Relaxed structures: Cr(110) on Ta-ended TaN(10−11) (tungsten carbide structure)

The metal film is strained to fit the substrate, and the learned potential PET-MAD placed it. DFT then relaxed the substrate's upper half and the film's two nearest planes, with the rest of the film rigid.

The substrate's slab alone (40 N and 40 Ta atoms), relaxed in r2SCAN+rVV10:
80
Lattice="0.9743 -8.2117 0 11.2803 -2.7372 0 0 0 27.3572" pbc="T T F"
N 6.042 -8.582 5.5
N 10.151 -8.582 5.5
N 2.979 -5.844 5.5
N 7.087 -5.844 5.5
N 11.195 -5.844 5.5
N 4.023 -3.107 5.5
N 8.132 -3.107 5.5
N 0.96 -0.37 5.5
Ta 8.279 -9.435 5.764
Ta 1.107 -6.698 5.764
Ta 5.215 -6.698 5.764
Ta 9.324 -6.698 5.764
Ta 2.152 -3.961 5.764
Ta 6.26 -3.961 5.764
Ta 10.368 -3.96 5.764
Ta 3.196 -1.223 5.764
N 11.312 -10.591 7.324
N 4.14 -7.854 7.324
N 8.248 -7.854 7.324
N 1.076 -5.117 7.324
N 5.184 -5.117 7.324
N 9.293 -5.117 7.324
N 2.121 -2.38 7.324
N 6.229 -2.38 7.324
Ta 6.188 -8.635 7.636
Ta 10.296 -8.635 7.636
Ta 3.124 -5.898 7.636
Ta 7.232 -5.898 7.636
Ta 11.341 -5.898 7.636
Ta 4.169 -3.16 7.636
Ta 8.277 -3.16 7.636
Ta 1.105 -0.423 7.636
N 9.297 -9.82 9.235
N 2.125 -7.083 9.235
N 6.233 -7.083 9.235
N 10.341 -7.083 9.235
N 3.169 -4.346 9.235
N 7.278 -4.346 9.235
N 11.386 -4.346 9.235
N 4.214 -1.608 9.235
Ta 11.351 -10.604 9.552
Ta 4.179 -7.867 9.552
Ta 8.287 -7.867 9.552
Ta 1.115 -5.13 9.552
Ta 5.224 -5.13 9.552
Ta 9.332 -5.13 9.552
Ta 2.16 -2.392 9.552
Ta 6.268 -2.392 9.552
N 7.293 -9.055 11.167
N 11.402 -9.055 11.167
N 4.23 -6.318 11.167
N 8.338 -6.318 11.167
N 1.166 -3.58 11.167
N 5.274 -3.58 11.167
N 9.383 -3.58 11.167
N 2.211 -0.843 11.167
Ta 9.337 -9.835 11.458
Ta 2.165 -7.097 11.458
Ta 6.273 -7.097 11.458
Ta 10.382 -7.097 11.458
Ta 3.21 -4.36 11.458
Ta 7.318 -4.36 11.458
Ta 11.426 -4.36 11.458
Ta 4.254 -1.623 11.458
N 5.314 -8.299 12.994
N 9.423 -8.299 12.994
N 2.251 -5.562 12.994
N 6.359 -5.562 12.994
N 10.467 -5.562 12.994
N 3.295 -2.825 12.994
N 7.404 -2.825 12.994
N 0.232 -0.087 12.994
Ta 7.313 -9.062 13.331
Ta 11.422 -9.062 13.331
Ta 4.25 -6.325 13.331
Ta 8.358 -6.325 13.331
Ta 1.186 -3.588 13.331
Ta 5.294 -3.588 13.331
Ta 9.403 -3.588 13.331
Ta 2.231 -0.85 13.331

The strained film alone (64 Cr atoms), relaxed in r2SCAN+rVV10:
64
Lattice="0.9743 -8.2117 0 11.2803 -2.7372 0 0 0 27.3572" pbc="T T F"
Cr 11.722 -10.187 15.53
Cr 8.902 -9.502 15.53
Cr 6.082 -8.818 15.53
Cr 3.262 -8.134 15.53
Cr 10.773 -7.963 15.53
Cr 7.953 -7.278 15.53
Cr 5.133 -6.594 15.53
Cr 2.313 -5.91 15.53
Cr 9.825 -5.739 15.53
Cr 7.005 -5.054 15.53
Cr 4.184 -4.37 15.53
Cr 1.364 -3.686 15.53
Cr 8.876 -3.515 15.53
Cr 6.056 -2.83 15.53
Cr 3.236 -2.146 15.53
Cr 0.416 -1.462 15.53
Cr 10.312 -9.845 17.657
Cr 7.492 -9.16 17.657
Cr 4.672 -8.476 17.657
Cr 1.852 -7.792 17.657
Cr 9.364 -7.621 17.657
Cr 6.544 -6.936 17.657
Cr 3.724 -6.252 17.657
Cr 11.235 -6.081 17.657
Cr 0.904 -5.568 17.657
Cr 8.415 -5.397 17.657
Cr 5.595 -4.712 17.657
Cr 2.775 -4.028 17.657
Cr 10.287 -3.857 17.657
Cr 7.467 -3.173 17.657
Cr 4.647 -2.488 17.657
Cr 1.826 -1.804 17.657
Cr 11.723 -10.187 19.787
Cr 8.902 -9.502 19.787
Cr 6.082 -8.818 19.787
Cr 3.262 -8.134 19.787
Cr 10.774 -7.963 19.788
Cr 7.954 -7.279 19.788
Cr 5.134 -6.594 19.788
Cr 2.314 -5.91 19.788
Cr 9.825 -5.739 19.787
Cr 7.005 -5.055 19.787
Cr 4.185 -4.37 19.787
Cr 1.365 -3.686 19.787
Cr 8.877 -3.515 19.788
Cr 6.057 -2.83 19.788
Cr 3.237 -2.146 19.788
Cr 0.417 -1.462 19.788
Cr 10.312 -9.845 21.87
Cr 7.492 -9.16 21.87
Cr 4.672 -8.476 21.87
Cr 1.852 -7.792 21.87
Cr 9.364 -7.621 21.87
Cr 6.544 -6.936 21.87
Cr 3.724 -6.252 21.87
Cr 11.235 -6.081 21.87
Cr 0.904 -5.568 21.87
Cr 8.415 -5.397 21.87
Cr 5.595 -4.712 21.87
Cr 2.775 -4.028 21.87
Cr 10.287 -3.857 21.87
Cr 7.467 -3.173 21.87
Cr 4.647 -2.488 21.87
Cr 1.827 -1.804 21.87
